Relaxed crystal structures

Li2HgSiSe4 (I-4), relaxed in r2SCAN+rVV10:
{"group": "I-4", "cell": {"a": 5.88, "c": 11.089}, "sites": [["Li", "2a", 0, 0, 0], ["Li", "2c", 0, 0.5, 0.25], ["Hg", "2d", 0, 0.5, 0.75], ["Si", "2b", 0, 0, 0.5], ["Se", "8g", 0.2152, 0.2397, 0.386]]}

Ba2HgPdO4 (P4/mmm), relaxed in r2SCAN+rVV10:
{"group": "P4/mmm", "cell": {"a": 3.966, "c": 9.702}, "sites": [["Hg", "1a", 0, 0, 0], ["Ba", "2h", 0.5, 0.5, 0.3027], ["Pd", "1b", 0, 0, 0.5], ["O", "2e", 0, 0.5, 0.5], ["O", "2g", 0, 0, 0.2041]]}

Ag2HgGeS4 (I-4), relaxed in r2SCAN:
{"group": "I-4", "cell": {"a": 5.806, "c": 11.017}, "sites": [["Ag", "2a", 0, 0, 0], ["Ag", "2c", 0, 0.5, 0.25], ["Hg", "2d", 0, 0.5, 0.75], ["Ge", "2b", 0, 0, 0.5], ["S", "8g", 0.2227, 0.2274, 0.3857]]}

Li2HgSiSe4 (P-42m), relaxed in r2SCAN+rVV10:
{"group": "P-42m", "cell": {"a": 5.695, "c": 5.885}, "sites": [["Li", "2f", 0.5, 0, 0.5], ["Hg", "1a", 0, 0, 0], ["Si", "1d", 0.5, 0.5, 0], ["Se", "4n", 0.2786, 0.2786, 0.2426]]}

Li2HgGeSe4 (P-42m), relaxed in r2SCAN:
{"group": "P-42m", "cell": {"a": 5.793, "c": 5.939}, "sites": [["Li", "2f", 0.5, 0, 0.5], ["Hg", "1a", 0, 0, 0], ["Ge", "1d", 0.5, 0.5, 0], ["Se", "4n", 0.2722, 0.2722, 0.2474]]}

Li2HgSiSe4 (I-42m), relaxed in r2SCAN+rVV10:
{"group": "I-42m", "cell": {"a": 5.723, "c": 23.133}, "sites": [["Li", "4c", 0, 0.5, 0], ["Li", "4d", 0, 0.5, 0.25], ["Hg", "4e", 0, 0, 0.1301], ["Si", "4e", 0, 0, 0.3756], ["Se", "8i", 0.2752, 0.2752, 0.065], ["Se", "8i", 0.2156, 0.2156, 0.3121]]}
